Relaxed structures: F-43m AlP(110) on Fd-3m Si(110)

2 cells of AlP(110) on 2 of Si(110), with [1-12] along [1-1-2]; the film is strained by −0.6% and −0.6% in the plane and +0.4% along its normal. The learned potential PET-MAD placed the film on the substrate, for up to three pairs of terminations. DFT then relaxed up to 6 Å on each side of the interface, with the rest of the substrate held and the rest of the film rigid, and the same atoms of each slab alone.

The interface (20 Al, 4 H, 20 P and 48 Si atoms), relaxed in r2SCAN+rVV10:
92
Lattice="3.8403 5.431 0 -3.8403 5.431 0 0 0 56" pbc="T T F"
H 0.008 2.223 7.077
H -1.909 4.58 7.077
H 1.932 4.58 7.077
H 0.008 7.654 7.077
Si 0.008 1.355 8.293
Si -1.913 5.451 8.292
Si 1.927 5.451 8.292
Si 0.008 6.786 8.293
Si 0.006 2.723 10.193
Si -1.913 4.077 10.191
Si 1.927 4.077 10.191
Si 0.006 8.154 10.193
Si 0.004 1.359 12.105
Si -1.918 5.435 12.107
Si 1.922 5.435 12.107
Si 0.004 6.79 12.105
Si 0 2.716 14.02
Si -1.92 4.073 14.02
Si 1.92 4.073 14.02
Si 0 8.146 14.02
Si 0 1.358 15.94
Si -1.92 5.431 15.94
Si 1.92 5.431 15.94
Si 0 6.789 15.94
Si 0 2.716 17.86
Si -1.92 4.073 17.86
Si 1.92 4.073 17.86
Si 0 8.146 17.86
Si 0 1.358 19.78
Si -1.92 5.431 19.78
Si 1.92 5.431 19.78
Si 0 6.789 19.78
Si 0 2.716 21.7
Si -1.92 4.073 21.7
Si 1.92 4.073 21.7
Si 0 8.146 21.7
Si 0 1.358 23.621
Si -1.92 5.431 23.621
Si 1.92 5.431 23.621
Si 0 6.789 23.621
Si -0.003 2.715 25.531
Si -1.923 4.072 25.549
Si 1.917 4.072 25.549
Si -0.003 8.146 25.532
Si -0.005 1.357 27.442
Si -0.005 6.787 27.442
Si -1.925 5.432 27.477
Si 1.916 5.433 27.477
Si -0.006 2.667 29.38
Si -1.926 4.015 29.364
Si 1.914 4.014 29.364
Si -0.006 8.098 29.38
Al -0.006 1.17 31.306
P -1.927 5.205 31.317
P 1.914 5.205 31.317
Al -0.006 6.601 31.306
P -0.007 2.455 33.288
Al -1.927 3.817 33.253
Al 1.913 3.817 33.253
P -0.007 7.886 33.288
Al -0.007 1.104 35.218
P -1.927 5.169 35.199
P 1.913 5.169 35.199
Al -0.007 6.535 35.218
P -0.007 2.459 37.154
Al -1.927 3.825 37.154
Al 1.913 3.825 37.154
P -0.007 7.89 37.154
Al -0.007 1.11 39.094
P -1.927 5.175 39.094
P 1.913 5.175 39.094
Al -0.007 6.541 39.094
P -0.007 2.459 41.034
Al -1.927 3.825 41.034
Al 1.913 3.825 41.034
P -0.007 7.89 41.034
Al -0.007 1.11 42.975
P -1.927 5.175 42.974
P 1.913 5.175 42.974
Al -0.007 6.541 42.975
P -0.007 2.436 44.929
Al -1.926 3.809 44.888
Al 1.914 3.809 44.888
P -0.007 7.867 44.929
P -1.93 5.176 46.83
P 1.911 5.176 46.83
Al -0.008 1.113 46.93
Al -0.008 6.544 46.93
Al -1.931 3.418 48.351
Al 1.909 3.418 48.351
P -0.012 2.311 48.965
P -0.012 7.741 48.965

The strained slab of F-43m AlP(110) alone (20 Al and 20 P atoms), relaxed in r2SCAN+rVV10:
40
Lattice="3.8403 5.431 0 -3.8403 5.431 0 0 0 32" pbc="T T F"
P -1.935 5.009 7.098
P 1.906 5.009 7.098
Al -0.013 0.686 7.712
Al -0.013 6.116 7.712
Al -1.931 3.811 9.135
Al 1.909 3.811 9.135
P -0.012 2.443 9.235
P -0.012 7.874 9.235
P -1.929 5.134 11.136
P 1.911 5.134 11.136
Al -0.008 1.077 11.178
Al -0.008 6.508 11.177
P -0.008 2.441 13.091
Al -1.929 3.807 13.091
Al 1.912 3.807 13.091
P -0.008 7.872 13.091
Al -0.008 1.092 15.031
P -1.928 5.157 15.031
P 1.912 5.157 15.031
Al -0.008 6.523 15.031
P -0.008 2.441 16.972
Al -1.929 3.807 16.972
Al 1.912 3.807 16.972
P -0.008 7.872 16.972
Al -0.008 1.092 18.912
P -1.928 5.157 18.912
P 1.912 5.157 18.912
Al -0.008 6.523 18.912
Al -1.927 3.791 20.825
Al 1.913 3.791 20.825
P -0.008 2.417 20.866
P -0.009 7.848 20.866
P -1.931 5.158 22.767
P 1.909 5.158 22.767
Al -0.01 1.095 22.867
Al -0.01 6.526 22.867
Al -1.933 3.4 24.288
Al 1.908 3.4 24.288
P -0.013 2.292 24.902
P -0.013 7.723 24.902
